Relaxed point defects in Al7Sb2Te8 (P1)

Each is one defect in a periodic cell, named by the atoms that it adds and removes. Nearby atoms may have rearranged, and its site needn't be the most stable one. Unless it was free, the lattice is the bulk crystal's, which may come from another functional.

One interstitial Al atom (Al43Sb12Te48, charge +2, atomic moments summing to 0.2 μB), relaxed in r2SCAN+rVV10:
103
Lattice="-9.75 0.001 6.9346 2.4378 -0.0218 13.6684 -0.0233 21.3453 -0.0295" pbc="T T T"
Al 0.013 4.335 0.147
Al -0.021 8.487 0.096
Te -3.583 19.351 2.536
Te -3.515 2.058 2.605
Te -3.467 6.488 2.649
Sb 0.063 17.059 2.642
Te -0.107 8.491 2.707
Te 0.135 12.856 2.661
Te -0.004 4.471 2.769
Al -4.656 17.03 3.35
Al -4.747 4.274 3.408
Al -1.27 10.782 3.418
Al -1.362 14.969 3.471
Al -1.083 19.316 3.502
Al -1.011 2.075 3.582
Sb -5.08 21.301 5.41
Te -5.016 12.807 5.917
Te -1.372 6.544 6.019
Te -5.021 16.886 5.979
Sb -4.825 4.228 6.053
Te -4.682 8.491 6.081
Te -1.329 10.559 6.056
Te -8.58 10.713 6.119
Te -1.14 14.85 6.122
Te -1.395 2.017 6.225
Te -8.463 14.859 6.178
Te -8.738 19.25 6.21
Te -1.434 19.237 6.151
Te -8.716 2.07 6.276
Al -6.104 19.227 6.724
Al -6.098 1.991 6.797
Al 1.054 6.372 6.758
Al -6.088 6.391 6.873
Al -5.932 10.649 6.918
Al -2.637 12.775 6.857
Al -2.55 16.971 6.878
Al -2.327 4.354 6.955
Te -6.13 14.834 9.308
Te 1.168 14.821 9.255
Te 1.299 19.335 9.328
Te 1.346 2.044 9.406
Te 1.408 6.459 9.423
Te -2.548 8.494 9.387
Te 1.132 10.781 9.413
Te -6.021 19.345 9.401
Te -5.958 2.029 9.478
Te -5.849 6.43 9.507
Te -2.33 12.817 9.503
Sb -2.383 17.038 9.512
Te -2.459 4.44 9.607
Te -6.163 10.787 9.554
Sb -9.177 0.023 9.924
Sb -1.869 0.002 9.861
Al -0.104 8.541 10.084
Al 0.101 4.268 10.183
Al -7.091 17.026 10.223
Al 0.213 17.024 10.151
Al -7.18 4.248 10.277
Al -7.289 8.517 10.304
Al -3.584 10.652 10.325
Al -3.797 14.926 10.315
Al -3.439 2.069 10.438
Al -3.523 19.297 10.368
Sb -0.197 21.284 12.207
Sb -7.505 21.29 12.271
Te -0.152 12.854 12.646
Sb -0.005 4.26 12.84
Te -0.091 8.576 12.843
Te -7.457 12.851 12.75
Te -0.151 16.883 12.783
Sb -7.295 4.256 12.923
Te -3.818 6.548 12.851
Te -7.206 8.484 12.947
Te -7.458 16.884 12.852
Te -3.824 10.57 12.977
Te -3.579 14.843 12.977
Te -3.873 19.233 13.017
Te -3.848 2.025 13.086
Al -1.237 19.222 13.525
Al -8.526 1.984 13.65
Al -1.231 1.973 13.584
Al -8.546 19.225 13.585
Al -1.444 6.308 13.701
Al -8.493 10.707 13.662
Al -1.301 10.847 13.703
Al -5.101 12.795 13.724
Al 2.134 12.874 13.727
Al -4.983 16.962 13.738
Al 2.321 16.972 13.676
Al -4.788 4.37 13.803
Te -1.249 14.807 16.126
Te -4.987 8.431 16.241
Te -1.377 10.8 16.345
Te -4.771 12.806 16.382
Sb -4.814 17.014 16.375
Te -4.871 4.408 16.464
Sb -4.312 -0.007 16.73
Al -6.059 10.6 17.024
Al -2.58 8.521 17.093
Al -6.249 14.915 17.179
Al -5.954 19.275 17.229
Al -5.89 2.056 17.288
Te -6.109 6.424 19.615

One interstitial Al atom (Al43Sb12Te48, charge -2, atomic moments summing to 0.4 μB), relaxed in r2SCAN+rVV10:
103
Lattice="-9.75 0.001 6.9346 2.4378 -0.0218 13.6684 -0.0233 21.3453 -0.0295" pbc="T T T"
Te -0.113 8.503 2.45
Te -3.555 6.495 2.628
Sb -0.005 16.968 2.612
Te -3.66 2.111 2.659
Te -0.074 4.424 2.65
Te -3.742 10.756 2.666
Te 0.07 12.816 2.653
Te -3.685 19.251 2.668
Sb 0.469 0.026 2.836
Al -1.115 19.286 3.317
Al -1.107 2.067 3.446
Al -1.173 10.623 3.431
Al -4.709 16.929 3.434
Al -1.43 14.888 3.547
Sb -5.097 21.305 5.5
Te -1.339 6.53 5.909
Te -4.978 12.768 5.906
Te -5.142 16.703 6.041
Te -1.192 19.123 5.982
Te -1.395 2.084 6.11
Sb -4.89 4.331 6.07
Te -4.805 8.488 6.094
Te -1.331 10.536 6.079
Te -8.636 10.554 6.145
Te -8.483 14.81 6.134
Te -1.255 14.939 6.125
Te -8.65 2.046 6.163
Te -8.605 19.195 6.198
Al 1.197 1.995 6.721
Al -6.074 2.056 6.79
Al 1.046 6.389 6.785
Al -2.564 12.821 6.794
Al -5.915 19.141 6.834
Al -9.672 4.347 6.93
Al -2.358 4.399 6.883
Al -6.322 6.422 6.864
Al -6.067 10.686 6.881
Al -3.182 17.898 7.249
Al -3.323 20.508 7.351
Te -2.556 8.49 9.327
Te 1.121 14.841 9.257
Te 1.21 1.995 9.424
Te 1.326 6.45 9.441
Te -6.197 14.758 9.375
Te 1.229 19.385 9.392
Te -6.083 2.096 9.461
Te -2.5 4.415 9.528
Te -5.991 6.492 9.513
Te -6.187 10.749 9.541
Te 1.125 10.731 9.466
Te -2.352 12.794 9.479
Te -6.156 19.243 9.514
Sb -2.415 17.003 9.582
Sb -2.121 21.306 9.574
Al 0.042 4.253 10.214
Al -0.175 8.526 10.238
Al 0.186 17.045 10.172
Al -3.535 2.049 10.27
Al -7.291 4.314 10.278
Al -7.493 8.556 10.318
Al -3.617 10.624 10.277
Al -3.829 14.872 10.29
Al -7.194 16.939 10.279
Al -3.604 19.253 10.368
Sb -7.511 0.009 12.247
Te -0.121 12.767 12.696
Te -3.817 6.47 12.793
Te -7.452 12.816 12.8
Te -0.123 16.904 12.808
Te -3.745 1.952 12.943
Sb -0.022 4.223 12.861
Sb -7.308 4.255 12.925
Te 0.063 8.464 12.89
Te -3.763 10.545 12.935
Te -3.567 14.812 12.947
Te -7.394 16.894 12.927
Te -7.228 8.499 12.966
Te -3.76 19.274 13.049
Sb 0.426 21.271 13.02
Al -1.122 1.887 13.634
Al -1.419 6.357 13.639
Al 2.374 16.959 13.636
Al -8.367 19.288 13.639
Al -1.106 19.29 13.643
Al -4.749 4.269 13.719
Al -8.521 10.689 13.738
Al -1.198 10.665 13.677
Al -5.075 12.747 13.724
Al 2.231 12.723 13.681
Al -4.884 16.991 13.723
Te -1.292 14.77 16.097
Te -4.99 8.493 16.187
Sb -4.49 -0.017 16.422
Te -4.946 4.379 16.364
Te -4.793 12.797 16.374
Sb -4.845 17.012 16.365
Al -2.415 4.308 17.099
Al -2.612 8.54 17.107
Al -6.274 14.904 17.147
Al -5.962 2.014 17.159
Al -6.061 10.612 17.159
Al -5.985 19.292 17.203
Te -6.259 6.488 19.637

One interstitial Sb atom (Al42Sb13Te48, charge +1), loosely relaxed in r2SCAN+rVV10:
103
Lattice="-9.75 0.001 6.9346 2.4378 -0.0218 13.6684 -0.0233 21.3453 -0.0295" pbc="T T T"
Te -0.14 8.525 2.419
Te -3.633 2.154 2.63
Te -3.563 6.552 2.596
Te 0.071 12.814 2.618
Sb -0.038 16.997 2.604
Te -3.682 19.308 2.64
Te -0.105 4.512 2.676
Sb 0.465 0.052 2.924
Al -1.217 10.63 3.402
Al -1.441 14.871 3.397
Al -4.726 16.971 3.387
Al -1.127 19.291 3.431
Al -1.079 2.158 3.485
Sb -5.078 0.007 5.503
Te -1.391 6.579 5.894
Te -5.019 12.832 5.886
Sb -4.921 4.362 6.048
Te -1.176 14.813 6.049
Te -5.073 16.874 6.015
Te -1.44 2.109 6.122
Te -4.819 8.538 6.064
Te -1.35 10.552 6.057
Te -8.479 14.824 6.116
Te -1.442 19.188 6.075
Te -8.736 2.122 6.236
Te -8.744 19.204 6.19
Al 1.156 2.065 6.68
Al -6.127 19.234 6.731
Al -6.136 2.103 6.77
Al 0.999 6.45 6.761
Al -6.342 6.482 6.828
Al -2.662 12.733 6.847
Al -2.566 16.916 6.807
Al -2.392 4.451 6.874
Al -6.098 10.72 6.859
Al -9.703 4.464 6.963
Sb -2.691 0.078 9.045
Te 1.113 14.79 9.228
Te 1.378 19.221 9.228
Te -2.582 8.511 9.295
Te -6.203 14.763 9.286
Te 1.261 2.031 9.39
Te 1.33 6.51 9.409
Te 1.098 10.77 9.447
Sb -2.468 16.997 9.443
Te -6.228 19.253 9.407
Te -6.121 2.164 9.454
Te -2.476 4.497 9.533
Te -6.001 6.55 9.475
Te -6.212 10.795 9.516
Te -2.357 12.797 9.494
Al 0.076 4.314 10.171
Al -0.205 8.57 10.216
Al -7.214 16.911 10.197
Al 0.117 16.947 10.151
Al -3.723 19.22 10.246
Al -3.594 2.222 10.313
Al -7.311 4.404 10.257
Al -7.521 8.603 10.291
Al -3.658 10.62 10.273
Al -3.86 14.861 10.267
Sb -0.923 20.275 10.777
Sb -7.56 0.028 12.227
Te -0.15 12.829 12.689
Sb -0.029 4.362 12.816
Te -3.866 6.511 12.755
Te -7.465 12.824 12.758
Te -0.167 16.884 12.795
Sb -7.346 4.313 12.903
Te -7.249 8.529 12.937
Te 0.044 8.53 12.866
Te -3.792 10.561 12.926
Te -3.617 14.844 12.922
Te -7.47 16.89 12.85
Sb 0.255 0.048 13.047
Te -3.818 1.98 12.965
Te -3.855 19.283 12.957
Al -8.57 19.254 13.429
Al -1.245 2.158 13.629
Al -1.473 6.468 13.616
Al 2.211 12.723 13.639
Al 2.329 16.9 13.636
Al -1.212 19.205 13.649
Al -4.809 4.346 13.726
Al -8.539 10.708 13.727
Al -1.23 10.718 13.661
Al -5.103 12.751 13.709
Al -4.965 16.991 13.678
Te -1.343 14.798 16.073
Te -5.019 8.509 16.158
Te -1.335 10.783 16.318
Sb -4.863 17.021 16.324
Te -4.949 4.428 16.379
Te -4.803 12.809 16.355
Sb -4.298 0.054 16.745
Al -2.407 4.377 17.077
Al -2.646 8.587 17.084
Al -6.093 10.62 17.135
Al -6.285 14.89 17.129
Al -5.942 2.099 17.26
Al -5.861 19.311 17.253
Te -6.283 6.56 19.607
Te -6.222 10.542 19.79

One interstitial Sb atom (Al42Sb13Te48, charge +3), loosely relaxed in r2SCAN+rVV10:
103
Lattice="-9.75 0.001 6.9346 2.4378 -0.0218 13.6684 -0.0233 21.3453 -0.0295" pbc="T T T"
Te -0.099 8.503 2.458
Te -3.587 2.073 2.621
Te -3.527 6.525 2.646
Te 0.133 12.792 2.641
Sb 0.009 16.989 2.611
Te -0.059 4.462 2.725
Te -3.724 10.789 2.694
Sb 0.502 0.028 2.943
Al -4.669 17.021 3.327
Al -4.787 4.351 3.428
Al -1.17 10.615 3.436
Al -1.385 14.836 3.409
Al -1.104 19.252 3.449
Al -1.068 2.129 3.544
Sb -5.088 21.323 5.353
Te -1.4 6.575 5.878
Te -4.994 12.818 5.915
Te -5.054 16.899 5.972
Sb -4.921 4.32 6.091
Te -4.787 8.523 6.116
Te -1.315 10.531 6.089
Te -1.155 14.782 6.057
Te -1.464 19.185 6.115
Te -1.464 2.072 6.206
Te -8.635 10.538 6.153
Te -8.447 14.808 6.157
Te -8.781 2.039 6.293
Al -6.152 19.259 6.619
Al -6.156 2.017 6.687
Al 1.125 19.013 6.72
Al 1.109 2.25 6.81
Al 0.967 6.528 6.804
Al -2.552 16.875 6.803
Al -2.381 4.461 6.89
Al -6.325 6.477 6.854
Al -6.079 10.711 6.892
Al -2.64 12.701 6.873
Al -9.683 4.425 7.001
Te -6.113 14.82 9.245
Te 1.224 14.782 9.217
Te -2.521 8.504 9.325
Te 1.256 19.329 9.341
Te 1.288 2.078 9.448
Te 1.404 6.567 9.434
Sb -2.302 16.877 9.43
Te -5.947 19.191 9.389
Te -5.879 2.217 9.461
Te -2.377 4.599 9.544
Te -5.947 6.535 9.504
Te -6.167 10.784 9.548
Te 1.148 10.793 9.491
Te -2.302 12.766 9.518
Sb -1.904 0.024 9.882
Al 0.268 16.943 10.146
Al 0.162 4.397 10.232
Al -7.182 16.894 10.238
Al -7.279 4.432 10.318
Al -7.486 8.606 10.326
Al -0.157 8.603 10.272
Al -3.616 10.6 10.31
Al -3.795 14.821 10.304
Al -3.369 19.109 10.268
Al -3.287 2.294 10.365
Sb -5.304 0.021 11.449
Sb -0.229 21.306 12.203
Sb -8.007 21.324 12.42
Te -0.118 12.804 12.715
Te -3.815 6.561 12.769
Te -7.41 12.807 12.773
Te -0.148 16.84 12.773
Sb -0.019 4.321 12.872
Sb -7.347 4.394 12.949
Te 0.095 8.511 12.919
Te -7.489 16.779 12.862
Te -3.823 19.056 12.946
Te -3.809 2.235 13.033
Te -7.223 8.541 12.973
Te -3.747 10.513 12.962
Te -3.576 14.783 12.957
Al -1.147 19.197 13.526
Al -1.163 2.032 13.612
Al 2.347 16.885 13.639
Al -1.43 6.46 13.671
Al -1.192 10.698 13.706
Al 2.241 12.698 13.668
Al -8.514 10.721 13.771
Al -5.063 12.685 13.752
Al -5.022 16.816 13.768
Al -4.874 4.547 13.887
Te -1.289 14.817 16.081
Te -4.964 8.491 16.194
Te -1.165 19.347 16.185
Te -4.718 12.765 16.39
Sb -4.836 17.011 16.384
Te -4.924 4.448 16.518
Sb -4.358 0.01 16.69
Al -2.602 8.581 17.135
Al -6.044 10.6 17.172
Al -6.197 14.835 17.172
Al -5.97 19.277 17.217
Al -5.919 2.082 17.305
Te -6.28 6.532 19.669
Te -6.352 19.21 19.874

One interstitial Sb atom (Al42Sb13Te48, charge -3), relaxed in r2SCAN+rVV10:
103
Lattice="-9.75 0.001 6.9346 2.4378 -0.0218 13.6684 -0.0233 21.3453 -0.0295" pbc="T T T"
Te -0.111 8.524 2.454
Te -3.602 19.314 2.55
Te -3.56 2.069 2.592
Te 0.047 12.823 2.634
Sb -0.021 16.979 2.612
Te -0.14 4.492 2.664
Te -3.547 6.483 2.661
Te -3.766 10.747 2.679
Al -1.198 10.626 3.423
Al -1.456 14.909 3.413
Al -4.705 17.056 3.439
Al -1.068 19.293 3.441
Al -1.002 2.087 3.468
Al -4.79 4.258 3.465
Sb -5.347 0 4.989
Te -4.999 12.783 5.913
Te -1.368 6.519 5.963
Te -1.332 2.056 6.101
Sb -4.882 4.172 6.11
Te -4.814 8.457 6.093
Te -8.639 10.576 6.14
Te -1.327 10.559 6.081
Te -1.159 14.837 6.066
Te -8.45 14.869 6.143
Te -5.01 17.084 6.069
Te -1.316 19.195 6.085
Te -8.629 19.241 6.235
Te -8.625 2.044 6.273
Al 1.014 6.396 6.835
Al -5.899 1.762 6.909
Al -9.662 4.338 6.948
Al -2.358 4.346 6.91
Al -6.281 6.317 6.872
Al -6.064 10.661 6.879
Al -2.628 12.768 6.859
Al -2.523 16.987 6.852
Al -5.845 19.587 6.899
Sb -3.789 0.02 7.863
Te -2.567 8.522 9.336
Te 1.109 14.785 9.314
Te 1.268 19.262 9.34
Te 1.299 2.095 9.404
Te -6.194 14.695 9.371
Te -2.55 4.253 9.533
Te -5.978 6.523 9.529
Te 1.297 6.468 9.483
Te 1.113 10.744 9.481
Te -6.192 10.768 9.532
Te -2.359 12.85 9.505
Sb -2.469 17.144 9.475
Te -6.186 19.121 9.541
Te -6.158 2.237 9.554
Sb -9.156 0.003 9.885
Al -3.512 1.723 10.113
Al 0.113 17.006 10.146
Al -3.568 19.592 10.06
Al -0.017 4.257 10.198
Sb -1.533 21.322 10.169
Al -7.363 4.405 10.331
Al -0.189 8.535 10.259
Al -7.478 8.562 10.31
Al -3.624 10.656 10.286
Al -3.836 14.991 10.266
Al -7.22 16.851 10.301
Sb -7.481 21.316 12.268
Sb 0.135 21.3 12.58
Te -0.128 12.796 12.735
Sb -0.01 4.261 12.842
Te -3.81 6.508 12.831
Te -7.441 12.783 12.779
Te -0.131 16.892 12.79
Te -3.797 2.005 12.91
Te 0.061 8.481 12.907
Te -3.763 10.571 12.942
Te -3.585 14.859 12.935
Te -3.779 19.219 12.869
Sb -7.302 4.324 12.973
Te -7.248 8.493 12.969
Te -7.432 16.828 12.956
Al -1.194 19.253 13.532
Al -8.505 2.032 13.639
Al -1.223 1.979 13.566
Al 2.259 12.77 13.644
Al 2.364 17.01 13.629
Al -8.467 19.218 13.587
Al -4.741 4.291 13.749
Al -1.42 6.359 13.665
Al -1.195 10.674 13.691
Al -5.061 12.786 13.707
Al -4.914 17.039 13.721
Al -8.509 10.677 13.76
Te -5.006 8.507 16.182
Te -1.39 14.796 16.197
Sb -4.666 -0.007 16.301
Te -4.877 4.377 16.414
Te -4.82 12.82 16.36
Sb -4.833 17.06 16.372
Al -2.627 8.506 17.113
Al -6.067 10.625 17.153
Al -6.266 14.952 17.152
Al -5.942 2.052 17.29
Al -6.007 19.299 17.257
Te -6.23 6.494 19.68

One interstitial Sb atom (Al42Sb13Te48, charge +2, atomic moments summing to 0.5 μB), loosely relaxed in r2SCAN+rVV10:
103
Lattice="-9.75 0.001 6.9346 2.4378 -0.0218 13.6684 -0.0233 21.3453 -0.0295" pbc="T T T"
Al -0.017 16.892 -0.007
Te -0.101 8.519 2.454
Te -3.576 19.358 2.55
Te -3.599 2.109 2.603
Te -3.525 6.554 2.602
Sb 0.046 17.003 2.638
Te -0.092 4.486 2.691
Te -3.726 10.802 2.674
Te 0.126 12.8 2.659
Sb 0.465 0.033 2.933
Al -1.176 10.623 3.439
Al -1.367 14.868 3.431
Al -4.66 17.027 3.363
Al -1.085 2.147 3.526
Al -1.099 19.255 3.49
Sb -5.084 0.037 5.387
Te -1.41 6.577 5.883
Te -4.968 12.843 5.913
Sb -4.925 4.379 6.017
Te -5.043 16.934 6.005
Te -4.787 8.542 6.088
Te -1.316 10.537 6.092
Te -1.14 14.808 6.084
Te -1.487 2.09 6.185
Te -8.616 10.535 6.164
Te -8.401 14.773 6.182
Te -8.764 19.228 6.211
Te -1.451 19.178 6.151
Al -6.177 2.118 6.647
Al -6.129 19.309 6.646
Al 1.144 19.037 6.731
Al 1.088 2.273 6.772
Al -6.335 6.502 6.828
Al 0.969 6.504 6.774
Al -2.415 4.465 6.892
Al -6.056 10.732 6.883
Al -2.618 12.719 6.879
Al -2.552 16.89 6.858
Al -9.712 4.425 6.969
Te 1.238 14.773 9.22
Te -6.019 2.267 9.344
Te -2.532 8.49 9.317
Te -6.099 14.82 9.278
Te 1.266 2.076 9.405
Te 1.363 6.524 9.413
Te -5.934 19.211 9.419
Te 1.266 19.322 9.357
Te -2.459 4.496 9.545
Te -5.959 6.582 9.475
Te -6.153 10.81 9.54
Te 1.151 10.774 9.484
Te -2.29 12.766 9.524
Sb -2.304 16.906 9.487
Sb -1.934 0.008 9.908
Al 0.088 4.36 10.205
Al -7.289 4.456 10.228
Al -0.162 8.582 10.247
Al 0.281 16.934 10.16
Al -7.482 8.634 10.312
Al -3.605 10.597 10.301
Al -3.774 14.827 10.322
Al -7.141 16.917 10.261
Al -3.48 2.185 10.366
Al -3.379 19.125 10.403
Sb -5.384 21.288 11.514
Sb -0.232 21.294 12.221
Sb -8.016 -0.005 12.438
Te -0.096 12.799 12.716
Sb -0.047 4.31 12.847
Te -3.835 6.559 12.756
Te -7.403 12.805 12.779
Te -0.057 16.786 12.794
Sb -7.346 4.393 12.878
Te 0.094 8.502 12.893
Te -7.41 16.823 12.884
Te -7.229 8.54 12.962
Te -3.738 10.49 12.953
Te -3.547 14.725 12.972
Te -3.84 2.194 13.059
Te -3.661 18.96 13.079
Al -1.197 2.023 13.597
Al -1.445 6.454 13.635
Al -1.048 19.128 13.565
Al -1.18 10.689 13.689
Al 2.256 12.692 13.684
Al -4.878 4.518 13.845
Al -8.51 10.716 13.764
Al -5.055 12.659 13.753
Al -4.933 16.785 13.808
Te -1.274 14.825 16.111
Te -4.975 8.482 16.191
Te -4.722 12.75 16.395
Sb -4.827 16.983 16.425
Te -4.942 4.452 16.478
Sb -4.359 0.009 16.683
Al -2.359 4.368 17.045
Al -2.603 8.591 17.109
Al -6.045 10.589 17.178
Al -6.194 14.821 17.201
Al -5.958 19.269 17.219
Al -5.938 2.085 17.261
Te -6.297 6.542 19.656
Te -6.36 2.031 19.907

One interstitial Sb atom (Al42Sb13Te48, charge -2, atomic moments summing to 0.5 μB), relaxed in r2SCAN+rVV10:
103
Lattice="-9.75 0.001 6.9346 2.4378 -0.0218 13.6684 -0.0233 21.3453 -0.0295" pbc="T T T"
Te -1.064 20.69 0.73
Te -0.083 8.482 2.463
Te -3.462 1.985 2.55
Te -3.492 6.444 2.635
Te 0.123 12.793 2.642
Sb 0.027 17.011 2.606
Te -0.03 4.386 2.7
Te -3.711 10.709 2.673
Te -3.726 19.173 2.654
Al -1.092 19.372 3.242
Al -4.722 4.208 3.389
Al -1.143 10.609 3.427
Al -1.361 14.905 3.437
Al -4.739 16.886 3.433
Al -0.928 1.972 3.523
Sb -5.028 21.311 5.408
Te -4.957 12.765 5.906
Sb -4.826 4.259 6.045
Te -1.355 6.493 5.952
Te -1.341 19.161 6.02
Te -4.766 8.468 6.089
Te -8.601 10.51 6.147
Te -1.286 10.525 6.082
Te -8.43 14.775 6.148
Te -1.099 14.793 6.094
Te -4.956 16.845 6.073
Sb -8.617 19.112 6.133
Te -1.365 1.999 6.178
Te -8.645 2.073 6.211
Al -6.05 19.225 6.73
Al -6.054 2.004 6.778
Al -6.258 6.37 6.834
Al 1.042 6.373 6.785
Al -2.312 4.326 6.93
Al -6.034 10.66 6.878
Al -2.59 12.731 6.86
Al -2.451 16.961 6.858
Al -9.642 4.37 6.986
Te -2.517 8.488 9.328
Te 1.127 14.787 9.301
Te 1.29 19.283 9.318
Te 1.335 2.054 9.433
Te 1.381 6.462 9.437
Te -6.138 14.769 9.353
Te -6.033 19.27 9.423
Sb -2.161 0.004 9.529
Te -6.021 2.084 9.47
Te -5.937 6.464 9.494
Te -6.149 10.73 9.536
Te 1.172 10.719 9.472
Te -2.316 12.787 9.507
Sb -2.363 17.032 9.503
Te -2.436 4.397 9.582
Al 0.112 4.271 10.231
Al -0.135 8.517 10.242
Al -7.14 16.973 10.208
Al 0.212 17.006 10.215
Sb -8.972 21.311 10.179
Al -7.237 4.294 10.281
Al -7.447 8.525 10.302
Al -3.585 10.607 10.296
Al -3.777 14.912 10.292
Al -3.51 2.058 10.393
Al -3.556 19.272 10.377
Sb -0.445 21.266 11.859
Sb -7.271 21.31 12.573
Te -0.084 12.746 12.713
Te -3.787 6.496 12.806
Te -7.403 12.773 12.789
Te -7.417 16.864 12.848
Te -0.136 16.89 12.84
Sb 0.026 4.229 12.87
Sb -7.301 4.258 12.93
Te 0.099 8.443 12.893
Te -3.54 14.803 12.95
Te -7.206 8.46 12.955
Te -3.731 10.521 12.95
Te -3.753 19.177 13.026
Te -3.817 2.017 13.05
Al -1.17 1.905 13.51
Al 2.374 16.9 13.637
Al -8.504 19.211 13.588
Al -0.984 19.329 13.632
Al -8.505 1.983 13.688
Al -1.395 6.343 13.655
Al -1.163 10.64 13.684
Al -8.469 10.657 13.748
Al -5.026 12.736 13.719
Al 2.286 12.694 13.66
Al -4.925 16.953 13.705
Al -4.773 4.343 13.778
Te -4.95 8.464 16.189
Te -1.278 14.709 16.162
Te -4.844 4.396 16.433
Te -4.768 12.781 16.371
Sb -4.857 16.972 16.353
Sb -4.27 -0.01 16.691
Al -2.57 8.481 17.107
Al -5.862 2.046 17.242
Al -6.013 10.585 17.16
Al -6.263 14.875 17.168
Al -5.943 19.283 17.191
Te -6.222 6.5 19.681

One interstitial Te atom (Al42Sb12Te49, charge +2), loosely relaxed in r2SCAN+rVV10:
103
Lattice="-9.75 0.001 6.9346 2.4378 -0.0218 13.6684 -0.0233 21.3453 -0.0295" pbc="T T T"
Te -0.143 8.503 2.426
Te -3.546 6.548 2.609
Te 0.084 12.795 2.605
Sb -0.026 16.985 2.591
Te -3.658 2.127 2.746
Te -0.12 4.478 2.684
Sb 0.464 -0.001 2.914
Al -4.738 16.943 3.347
Al -4.834 4.419 3.441
Al -1.214 10.62 3.398
Al -1.426 14.851 3.386
Al -1.139 19.253 3.427
Al -1.071 2.109 3.496
Sb -5.124 21.291 5.413
Te -1.394 6.562 5.896
Te -5.019 12.815 5.878
Te -1.17 14.799 6.037
Te -5.074 16.826 5.976
Te -1.472 2.066 6.134
Sb -4.944 4.349 6.073
Te -4.815 8.521 6.07
Te -1.35 10.533 6.053
Te -8.487 14.806 6.1
Te -1.464 19.176 6.071
Te -8.73 2.075 6.247
Al 1.132 2.013 6.533
Al 1.153 19.215 6.621
Al -6.121 2.051 6.749
Al -6.133 19.175 6.669
Al -2.401 4.432 6.845
Al 0.995 6.448 6.765
Al -6.349 6.483 6.845
Al -2.661 12.72 6.835
Al -2.572 16.897 6.782
Al -6.101 10.709 6.855
Al -9.678 4.431 6.972
Te 1.123 14.829 9.185
Te -2.647 21.292 9.209
Te 1.391 2.206 9.276
Te -2.584 8.488 9.302
Te -6.188 14.799 9.271
Te 1.198 19.395 9.32
Te 1.33 6.548 9.418
Te 1.102 10.786 9.443
Sb -2.397 16.949 9.42
Te -6.156 19.29 9.355
Te -6.162 2.117 9.45
Te -2.518 4.442 9.509
Te -6.006 6.539 9.486
Te -6.216 10.786 9.511
Te -2.354 12.779 9.483
Al 0.192 17.018 10.1
Al -7.319 4.394 10.248
Al 0.031 4.416 10.214
Al -0.214 8.604 10.225
Al -7.197 16.947 10.192
Al -3.678 2.194 10.331
Al -7.527 8.602 10.298
Al -3.663 10.607 10.267
Al -3.849 14.845 10.265
Al -3.702 19.061 10.269
Sb -0.75 1.186 10.994
Sb -7.596 21.276 12.195
Te -3.863 6.463 12.742
Te -7.461 12.81 12.747
Te -0.144 12.788 12.668
Te -0.167 16.808 12.729
Te -7.469 16.896 12.837
Sb -7.354 4.296 12.902
Sb -0.029 4.303 12.873
Te -7.246 8.513 12.944
Te 0.043 8.497 12.875
Te -3.794 10.535 12.92
Te -3.615 14.823 12.915
Te -3.825 19.262 12.911
Te -3.856 1.925 13.007
Sb 0.26 21.233 13.143
Al -1.482 6.448 13.636
Al 2.214 12.699 13.628
Al 2.317 16.877 13.623
Al -1.234 19.071 13.579
Al -4.815 4.318 13.737
Al -8.541 10.702 13.723
Al -1.236 10.694 13.663
Al -5.104 12.727 13.706
Al -4.975 16.957 13.671
Al -1.248 2.086 13.787
Te -1.322 14.778 16.044
Te -5.014 8.484 16.156
Te -1.239 19.253 16.233
Te -1.334 10.773 16.318
Te -4.795 12.786 16.35
Sb -4.877 17.01 16.311
Te -4.938 4.415 16.392
Sb -4.358 21.3 16.678
Al -2.647 8.585 17.09
Al -6.09 10.602 17.131
Al -6.281 14.868 17.109
Al -6.018 19.259 17.175
Al -5.809 2.06 17.314
Te -6.287 6.524 19.603
Te -6.222 10.514 19.785
Te -6.316 19.151 19.823
